Relaxed structures from a DFT study of an adlayer of TiCp on Si-terminated C49-TiSi2(021) (axes a < c < b)

They can include metastable forms and reference structures, such as a clean host or a free molecule. Learned potentials proposed many of the starting structures, and made any amorphous part.

A slab (C30H30Si60Ti36), relaxed in rev-vdW-DF2 with the first 50 atoms held:
156
Lattice="11.7086 0 0 -1.6479 11.592 0 0 0 27.5" pbc="T T F"
Si 1.822 2.099 6
Si 10.859 4.418 6
Si 8.188 6.736 6
Si 5.517 9.055 6
Si 2.845 11.373 6
Si 8.806 2.053 6.371
Si 6.135 4.371 6.371
Si 3.464 6.689 6.371
Si 0.793 9.008 6.371
Si 9.83 11.326 6.371
Ti 7.108 0.096 7.026
Ti 4.437 2.414 7.026
Ti 1.766 4.732 7.026
Ti -0.906 7.051 7.026
Ti 8.132 9.369 7.026
Ti 11.299 2.226 7.299
Ti 8.627 4.544 7.299
Ti 5.956 6.863 7.299
Ti 3.285 9.181 7.299
Ti 0.614 11.499 7.299
Si 9.6 0.269 7.954
Si 6.929 2.587 7.954
Si 4.258 4.906 7.954
Si 1.586 7.224 7.954
Si -1.085 9.543 7.954
Si 4.876 0.222 8.325
Si 2.205 2.541 8.325
Si -0.466 4.859 8.325
Si 8.571 7.177 8.325
Si 5.9 9.496 8.325
Si 0.732 0.844 9.162
Si 9.77 3.162 9.162
Si 7.098 5.481 9.162
Si 4.427 7.799 9.162
Si 1.756 10.117 9.162
Si 7.717 0.797 9.533
Si 5.045 3.115 9.533
Si 2.374 5.434 9.533
Si -0.297 7.752 9.533
Si 8.74 10.07 9.533
Ti 3.347 1.158 10.188
Ti 0.676 3.477 10.188
Ti 9.713 5.795 10.188
Ti 7.042 8.114 10.188
Ti 4.371 10.432 10.188
Ti 10.209 0.97 10.46
Ti 7.538 3.289 10.46
Ti 4.866 5.607 10.46
Ti 2.195 7.926 10.46
Ti -0.476 10.244 10.46
Si 5.846 1.316 11.111
Si 3.158 3.653 11.113
Si 9.541 8.289 11.135
Si 6.865 10.616 11.128
Si 0.497 5.982 11.151
Si 1.136 1.31 11.494
Si 10.162 3.634 11.481
Si 7.48 5.941 11.493
Si 4.835 8.254 11.53
Si 2.161 10.56 11.525
Si 5.989 4.205 12.227
Si 8.727 1.945 12.316
Si 9.721 11.255 12.343
Si 3.385 6.57 12.378
Si 0.697 8.916 12.397
Si 7.632 8.796 12.745
Si 3.935 1.821 12.755
Si 1.272 4.186 12.768
Si 10.314 6.513 12.805
Si 4.976 11.039 12.814
Ti 11.288 2.256 13.328
Ti 8.622 4.547 13.311
Ti 0.563 11.458 13.344
Ti 5.924 6.771 13.38
Ti 3.243 9.078 13.383
Ti 6.483 2.029 13.508
Ti 3.822 4.317 13.522
Ti 1.135 6.727 13.572
Ti 10.128 9.087 13.569
Ti 7.482 11.333 13.57
Si 4.779 0.08 14.217
Si 2.103 2.331 14.277
Si 8.368 7.066 14.303
Si 5.892 9.307 14.344
Si 6.284 4.448 14.5
Si 11.016 4.721 14.468
Si 8.796 2.214 14.665
Si 9.891 11.508 14.695
Si 3.456 6.669 14.812
Si 0.811 9.096 14.829
Ti 1.68 4.52 15.473
Ti 10.521 7.151 15.625
H 4.408 10.568 16.136
Ti 10.644 1.755 16.177
H 4.113 1.924 16.319
H 7.839 5.037 16.311
Ti 5.193 7.802 16.315
Ti 2.365 10.592 16.282
Ti 4.762 4.931 16.387
H 1.693 0.713 16.501
H 2.455 8.571 16.62
H 8 8.596 16.666
H -1.416 10.008 16.657
C 6.963 4.894 16.945
C 4.407 9.777 16.929
H 7.82 0.911 16.991
C 3.834 1.148 17.027
C 2.559 0.521 17.13
H 6.77 2.671 17.07
C 8.952 8.268 17.081
C 10.16 9.008 17.057
H 8.086 10.644 17.093
C 3.395 8.776 17.196
H 1.017 6.678 17.396
C 9.793 0.039 17.534
C 8.79 1.038 17.464
C 1.32 3.347 17.496
C 6.488 3.646 17.452
H -0.615 4.474 17.491
C 0.47 4.485 17.473
C 2.639 5.204 17.532
C 1.301 5.642 17.456
H 1.041 2.306 17.595
C 2.663 3.797 17.568
H 3.453 5.933 17.645
C 6.267 5.95 17.642
H 3.511 3.15 17.742
H 6.639 6.995 17.703
C 9.212 7.034 17.738
C -0.546 8.219 17.691
H 0.479 8.525 17.867
C 5.431 9.622 17.901
C 4.683 0.546 17.989
H 8.518 6.235 17.951
H 6.323 10.229 17.992
H 5.738 0.766 18.142
C 9.285 2.201 18.119
C 10.557 7.019 18.129
C 0.987 11.12 18.142
C 10.903 0.572 18.239
H 8.76 3.145 18.237
C 3.809 8.063 18.356
H 0.106 0.041 18.492
C 5.607 3.914 18.52
H 0.183 10.474 18.474
C 10.575 1.9 18.613
C 5.48 5.306 18.661
H -0.683 6.237 18.711
C 2.301 11.139 18.671
C 5.061 8.567 18.76
H 3.218 7.318 18.881
H 5.084 3.167 19.114
H 11.205 2.578 19.181
H 4.848 5.802 19.392
H 2.697 10.47 19.433
H 5.665 8.191 19.585

A slab (C35H35Si60Ti37, net moment 1 μB), relaxed in rev-vdW-DF2 with the first 50 atoms held:
167
Lattice="11.7086 0 0 -1.6479 11.592 0 0 0 27.5" pbc="T T F"
Si 1.822 2.099 6
Si 10.859 4.418 6
Si 8.188 6.736 6
Si 5.517 9.055 6
Si 2.845 11.373 6
Si 8.806 2.053 6.371
Si 6.135 4.371 6.371
Si 3.464 6.689 6.371
Si 0.793 9.008 6.371
Si 9.83 11.326 6.371
Ti 7.108 0.096 7.026
Ti 4.437 2.414 7.026
Ti 1.766 4.732 7.026
Ti -0.906 7.051 7.026
Ti 8.132 9.369 7.026
Ti 11.299 2.226 7.299
Ti 8.627 4.544 7.299
Ti 5.956 6.863 7.299
Ti 3.285 9.181 7.299
Ti 0.614 11.499 7.299
Si 9.6 0.269 7.954
Si 6.929 2.587 7.954
Si 4.258 4.906 7.954
Si 1.586 7.224 7.954
Si -1.085 9.543 7.954
Si 4.876 0.222 8.325
Si 2.205 2.541 8.325
Si -0.466 4.859 8.325
Si 8.571 7.177 8.325
Si 5.9 9.496 8.325
Si 0.732 0.844 9.162
Si 9.77 3.162 9.162
Si 7.098 5.481 9.162
Si 4.427 7.799 9.162
Si 1.756 10.117 9.162
Si 7.717 0.797 9.533
Si 5.045 3.115 9.533
Si 2.374 5.434 9.533
Si -0.297 7.752 9.533
Si 8.74 10.07 9.533
Ti 3.347 1.158 10.188
Ti 0.676 3.477 10.188
Ti 9.713 5.795 10.188
Ti 7.042 8.114 10.188
Ti 4.371 10.432 10.188
Ti 10.209 0.97 10.46
Ti 7.538 3.289 10.46
Ti 4.866 5.607 10.46
Ti 2.195 7.926 10.46
Ti -0.476 10.244 10.46
Si 5.844 1.32 11.105
Si 3.167 3.661 11.116
Si 0.487 5.977 11.13
Si 9.54 8.291 11.142
Si 6.879 10.605 11.106
Si 1.122 1.292 11.498
Si 10.174 3.645 11.506
Si 7.489 5.955 11.537
Si 4.823 8.22 11.492
Si 2.133 10.555 11.492
Si 0.629 8.85 12.237
Si 8.721 1.942 12.277
Si 6.054 4.268 12.364
Si 3.353 6.578 12.412
Si 9.746 11.215 12.39
Si 3.966 1.865 12.701
Si 1.273 4.168 12.779
Si 7.611 8.799 12.768
Si 5.014 11.087 12.758
Si 10.256 6.492 12.874
Ti 11.295 2.195 13.341
Ti 3.302 9.108 13.306
Ti 8.577 4.508 13.379
Ti 5.862 6.818 13.397
Ti 0.558 11.485 13.361
Ti 6.518 2.021 13.516
Ti 3.812 4.339 13.532
Ti 7.503 11.373 13.549
Ti 1.074 6.726 13.553
Ti 10.172 8.989 13.59
Si 3.049 11.546 14.109
Si 2.113 2.301 14.327
Si -0.589 4.741 14.309
Si 5.844 9.379 14.333
Si 8.387 7.249 14.468
Si 1.027 9.189 14.513
Si 8.977 2.213 14.552
Si 6.179 4.413 14.762
Si 9.863 11.351 14.845
Si 3.348 6.513 14.863
Ti 4.541 2.079 15.456
H 7.052 0.369 15.641
Ti 1.588 4.377 15.645
Ti 8.095 9.73 15.999
C 6.349 0.894 16.287
Ti 7.093 6.211 16.348
H 10.058 6.204 16.334
Ti -0.576 9.591 16.259
H 5.218 8.035 16.401
H 2.395 8.928 16.468
H 8.79 0.862 16.576
H 7.318 2.894 16.557
H 8.964 3.786 16.735
H 0.41 7.03 16.735
H 3.178 10.887 16.715
C 6.521 2.213 16.815
H 10.967 2.58 16.832
C 5.158 0.313 16.872
H 5.087 5.324 16.852
H 1.712 1.544 17.016
C 9.256 5.971 17.031
C 1.454 9.007 17.05
H 5.474 10.266 16.952
C 0.14 3.113 17.183
Ti 2.661 6.827 17.235
C 8.931 0.023 17.257
C 1.45 2.573 17.261
C 8.671 4.697 17.253
C 4.821 7.546 17.297
C 0.598 7.88 17.423
C 6.389 10.493 17.496
C 0.199 4.462 17.578
C 4.814 6.13 17.564
C 5.444 2.461 17.721
C 2.321 3.592 17.726
H -0.639 5.133 17.69
C 4.601 1.292 17.774
H 11.044 0.372 17.905
H 3.379 3.499 17.903
C 1.553 4.8 17.886
C 8.639 6.888 17.916
C 1.043 10.113 17.87
H 1.469 11.102 17.864
C 8.537 11.299 17.854
H 8.893 7.932 17.961
C 7.126 9.523 18.235
H 5.286 3.384 18.264
C 7.689 4.838 18.261
H 3.722 1.198 18.403
C 4.176 8.192 18.392
C -0.324 8.353 18.417
H 3.996 9.262 18.485
C 8.419 10.031 18.471
Ti 6.74 0.72 18.555
H 1.763 5.615 18.618
H 6.722 8.594 18.617
H 7.089 4.04 18.68
C 7.663 6.195 18.671
C -0.03 9.696 18.695
C 4.184 5.943 18.823
H -1.069 7.736 18.906
H 9.175 9.558 19.086
H 3.985 4.989 19.308
C 3.761 7.206 19.322
H 6.996 6.614 19.422
H -0.545 10.336 19.41
H 8.376 2.571 20.345
H 3.225 7.383 20.252
H 7.452 11.567 20.297
C 8.09 0.35 20.436
C 7.708 1.717 20.438
C 6.292 1.763 20.581
H 5.684 2.663 20.634
H 5.243 10.056 20.6
C 5.274 11.143 20.581
C 5.805 0.423 20.664
H 4.766 0.125 20.782

A slab (C35H35Si60Ti37, net moment 2.2 μB), relaxed in rev-vdW-DF2 with the first 50 atoms held:
167
Lattice="11.7086 0 0 -1.6479 11.592 0 0 0 27.5" pbc="T T F"
Si 1.822 2.099 6
Si 10.859 4.418 6
Si 8.188 6.736 6
Si 5.517 9.055 6
Si 2.845 11.373 6
Si 8.806 2.053 6.371
Si 6.135 4.371 6.371
Si 3.464 6.689 6.371
Si 0.793 9.008 6.371
Si 9.83 11.326 6.371
Ti 7.108 0.096 7.026
Ti 4.437 2.414 7.026
Ti 1.766 4.732 7.026
Ti -0.906 7.051 7.026
Ti 8.132 9.369 7.026
Ti 11.299 2.226 7.299
Ti 8.627 4.544 7.299
Ti 5.956 6.863 7.299
Ti 3.285 9.181 7.299
Ti 0.614 11.499 7.299
Si 9.6 0.269 7.954
Si 6.929 2.587 7.954
Si 4.258 4.906 7.954
Si 1.586 7.224 7.954
Si -1.085 9.543 7.954
Si 4.876 0.222 8.325
Si 2.205 2.541 8.325
Si -0.466 4.859 8.325
Si 8.571 7.177 8.325
Si 5.9 9.496 8.325
Si 0.732 0.844 9.162
Si 9.77 3.162 9.162
Si 7.098 5.481 9.162
Si 4.427 7.799 9.162
Si 1.756 10.117 9.162
Si 7.717 0.797 9.533
Si 5.045 3.115 9.533
Si 2.374 5.434 9.533
Si -0.297 7.752 9.533
Si 8.74 10.07 9.533
Ti 3.347 1.158 10.188
Ti 0.676 3.477 10.188
Ti 9.713 5.795 10.188
Ti 7.042 8.114 10.188
Ti 4.371 10.432 10.188
Ti 10.209 0.97 10.46
Ti 7.538 3.289 10.46
Ti 4.866 5.607 10.46
Ti 2.195 7.926 10.46
Ti -0.476 10.244 10.46
Si 5.843 1.338 11.082
Si 3.162 3.656 11.109
Si 0.511 5.988 11.119
Si 9.54 8.299 11.115
Si 6.868 10.601 11.109
Si 1.104 1.286 11.51
Si 10.173 3.615 11.503
Si 7.505 5.943 11.507
Si 4.823 8.246 11.513
Si 2.151 10.579 11.506
Si 8.711 1.931 12.325
Si 6.054 4.256 12.336
Si 0.684 8.89 12.319
Si 3.38 6.59 12.427
Si 9.752 11.259 12.499
Si 3.962 1.833 12.723
Si 1.241 4.208 12.729
Si 10.334 6.487 12.732
Si 7.648 8.795 12.707
Si 4.943 11.127 12.7
Ti 8.612 4.499 13.333
Ti 3.249 9.117 13.347
Ti 11.258 2.21 13.387
Ti 5.932 6.805 13.358
Ti 0.556 11.473 13.378
Ti 6.456 2.026 13.478
Ti 3.836 4.344 13.517
Ti 10.167 8.996 13.542
Ti 7.437 11.329 13.532
Ti 1.09 6.743 13.579
Si 2.112 2.379 14.137
Si 4.737 0.067 14.192
Si 5.66 9.385 14.173
Si 8.527 6.921 14.273
Si -0.67 4.791 14.352
Si 0.948 9.264 14.633
Si 8.92 2.115 14.695
Si 6.25 4.452 14.713
Si 3.493 6.575 14.93
Si 9.724 11.285 15.082
Ti 1.627 4.463 15.428
Ti 7.758 9.009 15.37
H 5.056 1.847 16.115
H 5.247 11.411 16.156
H 2.46 1.559 16.334
Ti 7.124 2.732 16.305
H -0.151 2.582 16.367
H 6.233 6.574 16.437
H -1.035 8.996 16.434
Ti 1.806 7.797 16.456
H 5.054 8.957 16.509
Ti 2.419 10.68 16.469
C 2.105 2.595 16.575
C 6.7 7.477 16.823
C 6.122 -0.001 16.906
C 5.202 1.105 16.923
H 9.276 4.7 16.9
C 6.051 8.738 16.947
C 0.728 2.932 16.963
H 4.036 3.675 17.05
C 2.953 3.623 17.132
C -0.284 8.623 17.127
C 8.032 7.625 17.288
Ti 0.723 0.778 17.422
H -0.926 6.524 17.442
H 8.77 6.834 17.354
H 9.796 2.134 17.545
C 8.634 4.053 17.496
C 7.016 9.683 17.45
C 0.769 4.203 17.623
C 0.826 9.377 17.632
H 0.758 10.528 17.607
H 6.862 10.746 17.608
C -0.256 7.337 17.703
C 8.22 8.972 17.678
C 8.903 2.689 17.807
C 2.126 4.584 17.76
H 6.854 5.334 17.944
C 7.345 4.371 18.003
H -0.103 4.729 17.996
H 9.145 9.398 18.036
C 4.161 10.766 18.044
C 4.349 0.953 18.055
H 2.507 5.487 18.226
Ti 4.034 8.318 18.339
H 3.576 1.647 18.362
C 7.783 2.173 18.506
H 4.915 10.125 18.55
C 6.815 3.209 18.617
C 0.803 7.278 18.627
C 1.511 8.523 18.583
C 3.103 11.396 18.755
H 7.663 1.157 18.875
H 9.918 0.048 19.025
H 5.845 3.122 19.101
C 10.953 0.318 19.21
H 4.868 5.427 19.181
H 1.027 6.429 19.262
H -1.327 9.929 19.275
C -1.306 11.012 19.326
C 11.452 1.629 19.434
H 10.871 2.546 19.418
H 6.851 7.261 19.369
H 2.181 8.904 19.367
C 1.505 0.181 19.611
C 4.793 6.418 19.624
C 1.136 1.543 19.674
C 5.835 7.371 19.735
H 2.685 11.027 19.688
H 1.801 2.39 19.835
H 0.839 11.359 19.792
C 3.635 6.972 20.233
H 2.689 6.463 20.386
C 5.324 8.522 20.376
H 5.891 9.423 20.608
C 3.96 8.281 20.697
H 3.308 8.941 21.266

A slab (C35H35Si60Ti37, net moment 2.1 μB), relaxed in rev-vdW-DF2 with the first 50 atoms held:
167
Lattice="11.7086 0 0 -1.6479 11.592 0 0 0 27.5" pbc="T T F"
Si 1.822 2.099 6
Si 10.859 4.418 6
Si 8.188 6.736 6
Si 5.517 9.055 6
Si 2.845 11.373 6
Si 8.806 2.053 6.371
Si 6.135 4.371 6.371
Si 3.464 6.689 6.371
Si 0.793 9.008 6.371
Si 9.83 11.326 6.371
Ti 7.108 0.096 7.026
Ti 4.437 2.414 7.026
Ti 1.766 4.732 7.026
Ti -0.906 7.051 7.026
Ti 8.132 9.369 7.026
Ti 11.299 2.226 7.299
Ti 8.627 4.544 7.299
Ti 5.956 6.863 7.299
Ti 3.285 9.181 7.299
Ti 0.614 11.499 7.299
Si 9.6 0.269 7.954
Si 6.929 2.587 7.954
Si 4.258 4.906 7.954
Si 1.586 7.224 7.954
Si -1.085 9.543 7.954
Si 4.876 0.222 8.325
Si 2.205 2.541 8.325
Si -0.466 4.859 8.325
Si 8.571 7.177 8.325
Si 5.9 9.496 8.325
Si 0.732 0.844 9.162
Si 9.77 3.162 9.162
Si 7.098 5.481 9.162
Si 4.427 7.799 9.162
Si 1.756 10.117 9.162
Si 7.717 0.797 9.533
Si 5.045 3.115 9.533
Si 2.374 5.434 9.533
Si -0.297 7.752 9.533
Si 8.74 10.07 9.533
Ti 3.347 1.158 10.188
Ti 0.676 3.477 10.188
Ti 9.713 5.795 10.188
Ti 7.042 8.114 10.188
Ti 4.371 10.432 10.188
Ti 10.209 0.97 10.46
Ti 7.538 3.289 10.46
Ti 4.866 5.607 10.46
Ti 2.195 7.926 10.46
Ti -0.476 10.244 10.46
Si 5.833 1.34 11.077
Si 3.16 3.664 11.125
Si 0.525 5.979 11.121
Si 9.543 8.301 11.107
Si 6.871 10.601 11.097
Si 1.109 1.298 11.514
Si 10.176 3.627 11.507
Si 7.495 5.935 11.503
Si 4.817 8.228 11.513
Si 2.161 10.575 11.509
Si 8.715 1.952 12.333
Si 6.034 4.253 12.332
Si 0.694 8.878 12.308
Si 3.398 6.599 12.486
Si 9.752 11.255 12.475
Si 3.937 1.842 12.732
Si 10.345 6.5 12.714
Si 7.655 8.787 12.721
Si 4.959 11.132 12.68
Si 1.248 4.184 12.753
Ti 8.6 4.511 13.337
Ti 11.25 2.205 13.38
Ti 5.961 6.809 13.38
Ti 3.28 9.115 13.366
Ti 0.557 11.478 13.358
Ti 6.455 2.023 13.455
Ti 10.177 9.007 13.523
Ti 7.439 11.331 13.503
Ti 3.812 4.347 13.567
Ti 1.094 6.739 13.589
Si 4.752 0.056 14.158
Si 2.108 2.352 14.229
Si 5.714 9.417 14.16
Si 11.006 4.798 14.33
Si 8.574 6.962 14.255
Si 0.965 9.274 14.613
Si 8.907 2.118 14.707
Si 6.227 4.423 14.699
Si 3.353 6.535 15.111
Si 9.584 11.276 15.052
Ti 7.84 9.068 15.45
Ti 1.519 4.473 15.473
H 5.855 6.821 15.934
H 4.835 1.887 16.015
H 6.911 0.058 16.179
H -1.01 9.182 16.188
Ti 7.045 2.612 16.3
Ti 2.516 10.598 16.399
Ti 1.614 7.836 16.53
H 5.067 9.371 16.492
H 1.829 1.633 16.642
H 11.104 2.675 16.644
C 6.401 7.54 16.567
C 5.009 1.14 16.807
C 6.04 8.927 16.791
C 6.105 0.199 16.91
C 1.602 2.656 16.931
H 9.085 4.643 16.919
C 0.287 3.182 17.005
H 8.304 6.459 17.019
C 7.738 7.379 17.03
C -0.471 8.899 17.115
H 3.587 3.596 17.444
C 2.502 3.653 17.419
H 10.435 6.849 17.4
C 8.383 4.058 17.511
H 6.498 5.287 17.537
C 7.101 9.568 17.549
Ti 9.49 10.437 17.527
C 0.36 4.479 17.559
C 0.711 9.555 17.635
H 0.795 10.666 17.575
C -0.54 7.598 17.681
Ti 4.324 7.727 17.737
C 8.145 8.569 17.697
C 7.025 4.381 17.797
C 1.726 4.773 17.812
H -0.49 5.115 17.765
C 4.14 0.904 17.904
H 9.581 2.229 17.958
C 8.646 2.764 18.034
H 3.247 1.469 18.135
C 4.225 11.008 18.087
H 2.132 5.686 18.228
H 6.931 10.44 18.167
C 6.458 3.284 18.491
H 8.924 8.539 18.469
H 4.892 10.271 18.515
H 11.397 1.823 18.607
C 7.459 2.291 18.641
C 0.438 7.515 18.691
C 1.202 8.709 18.686
C 3.023 11.443 18.682
H 5.436 3.2 18.85
C 11.358 0.81 18.984
H 1.81 0.294 19.072
H 7.31 1.331 19.127
H 4.413 5.035 19.241
C -0.869 11.59 19.233
H 6.747 6.413 19.268
C 10.208 0.1 19.406
H 9.188 0.469 19.382
H 0.573 6.666 19.355
H 1.968 8.979 19.393
C 4.541 6.088 19.469
C 5.763 6.809 19.49
H 2.563 11.032 19.577
C -1.317 10.372 19.808
C 3.506 6.982 19.852
C 5.482 8.142 19.866
C 8.985 10.447 19.931
H 2.471 6.715 20.023
H 6.211 8.94 19.97
C 4.091 8.254 20.09
H -0.697 9.533 20.11
H 8.344 9.675 20.35
H 3.588 9.148 20.45

A slab (C35H35Si60Ti37, net moment 2 μB), relaxed in rev-vdW-DF2 with the first 50 atoms held:
167
Lattice="11.7086 0 0 -1.6479 11.592 0 0 0 27.5" pbc="T T F"
Si 1.822 2.099 6
Si 10.859 4.418 6
Si 8.188 6.736 6
Si 5.517 9.055 6
Si 2.845 11.373 6
Si 8.806 2.053 6.371
Si 6.135 4.371 6.371
Si 3.464 6.689 6.371
Si 0.793 9.008 6.371
Si 9.83 11.326 6.371
Ti 7.108 0.096 7.026
Ti 4.437 2.414 7.026
Ti 1.766 4.732 7.026
Ti -0.906 7.051 7.026
Ti 8.132 9.369 7.026
Ti 11.299 2.226 7.299
Ti 8.627 4.544 7.299
Ti 5.956 6.863 7.299
Ti 3.285 9.181 7.299
Ti 0.614 11.499 7.299
Si 9.6 0.269 7.954
Si 6.929 2.587 7.954
Si 4.258 4.906 7.954
Si 1.586 7.224 7.954
Si -1.085 9.543 7.954
Si 4.876 0.222 8.325
Si 2.205 2.541 8.325
Si -0.466 4.859 8.325
Si 8.571 7.177 8.325
Si 5.9 9.496 8.325
Si 0.732 0.844 9.162
Si 9.77 3.162 9.162
Si 7.098 5.481 9.162
Si 4.427 7.799 9.162
Si 1.756 10.117 9.162
Si 7.717 0.797 9.533
Si 5.045 3.115 9.533
Si 2.374 5.434 9.533
Si -0.297 7.752 9.533
Si 8.74 10.07 9.533
Ti 3.347 1.158 10.188
Ti 0.676 3.477 10.188
Ti 9.713 5.795 10.188
Ti 7.042 8.114 10.188
Ti 4.371 10.432 10.188
Ti 10.209 0.97 10.46
Ti 7.538 3.289 10.46
Ti 4.866 5.607 10.46
Ti 2.195 7.926 10.46
Ti -0.476 10.244 10.46
Si 5.833 1.34 11.077
Si 3.16 3.664 11.125
Si 0.525 5.979 11.12
Si 9.542 8.301 11.107
Si 6.87 10.601 11.097
Si 1.109 1.298 11.514
Si 10.176 3.627 11.507
Si 7.495 5.935 11.503
Si 4.817 8.228 11.514
Si 2.161 10.575 11.509
Si 8.715 1.952 12.333
Si 6.033 4.253 12.332
Si 0.694 8.878 12.309
Si 3.397 6.599 12.485
Si 9.751 11.255 12.475
Si 3.937 1.841 12.732
Si 10.346 6.499 12.713
Si 7.654 8.787 12.722
Si 4.959 11.133 12.68
Si 1.248 4.185 12.752
Ti 8.599 4.51 13.337
Ti 11.249 2.205 13.38
Ti 5.959 6.808 13.379
Ti 3.28 9.115 13.367
Ti 0.556 11.477 13.358
Ti 6.454 2.022 13.455
Ti 10.176 9.006 13.522
Ti 7.438 11.331 13.504
Ti 3.812 4.347 13.567
Ti 1.094 6.738 13.589
Si 4.753 0.056 14.16
Si 2.107 2.352 14.226
Si 5.711 9.418 14.162
Si 11.005 4.797 14.332
Si 8.573 6.96 14.252
Si 0.964 9.274 14.613
Si 8.905 2.118 14.708
Si 6.226 4.42 14.7
Si 9.588 11.273 15.049
Si 3.353 6.534 15.109
Ti 7.838 9.065 15.449
Ti 1.519 4.472 15.47
H 5.851 6.817 15.926
H 4.827 1.888 16.025
H 6.906 0.063 16.179
H -1.015 9.178 16.186
Ti 7.045 2.611 16.3
Ti 2.515 10.594 16.401
Ti 1.614 7.835 16.529
H 5.067 9.369 16.497
H 1.842 1.632 16.636
H 11.112 2.667 16.644
C 6.397 7.535 16.563
C 5.002 1.139 16.813
C 6.04 8.923 16.788
C 6.1 0.2 16.913
C 1.611 2.655 16.926
H 9.082 4.644 16.917
C 0.294 3.176 17.003
H 8.297 6.448 17.009
C 7.734 7.371 17.023
C -0.475 8.894 17.112
H 3.595 3.597 17.437
C 2.51 3.653 17.413
H 10.437 6.841 17.393
C 8.382 4.058 17.51
H 6.494 5.282 17.54
C 7.103 9.561 17.548
Ti 9.483 10.428 17.524
C 0.365 4.473 17.557
C 0.704 9.552 17.635
H 0.79 10.662 17.57
C -0.542 7.592 17.677
Ti 4.323 7.719 17.731
C 8.144 8.556 17.695
C 7.024 4.377 17.798
C 1.731 4.771 17.809
H -0.486 5.107 17.764
C 4.135 0.897 17.911
H 9.587 2.232 17.956
C 8.649 2.764 18.032
H 3.241 1.459 18.146
C 4.225 11.006 18.088
H 2.135 5.684 18.225
H 6.93 10.427 18.174
C 6.461 3.278 18.493
H 8.923 8.523 18.468
H 4.894 10.27 18.514
H 11.415 1.813 18.605
C 7.465 2.288 18.641
C 0.435 7.51 18.688
C 1.195 8.707 18.686
C 3.023 11.436 18.685
H 5.441 3.191 18.855
C 11.364 0.8 18.983
H 1.809 0.266 19.087
H 7.318 1.328 19.126
H 4.407 5.029 19.24
C -0.873 11.571 19.24
H 6.742 6.405 19.266
C 10.205 0.1 19.394
H 9.187 0.476 19.36
H 0.571 6.662 19.353
H 1.96 8.977 19.395
C 4.536 6.083 19.467
C 5.758 6.803 19.487
H 2.564 11.021 19.58
C 3.502 6.978 19.848
C -1.336 10.355 19.809
C 5.479 8.136 19.86
C 8.966 10.443 19.921
H 2.467 6.712 20.021
H 6.209 8.934 19.961
C 4.088 8.251 20.083
H -0.725 9.509 20.113
H 8.315 9.676 20.335
H 3.585 9.146 20.439
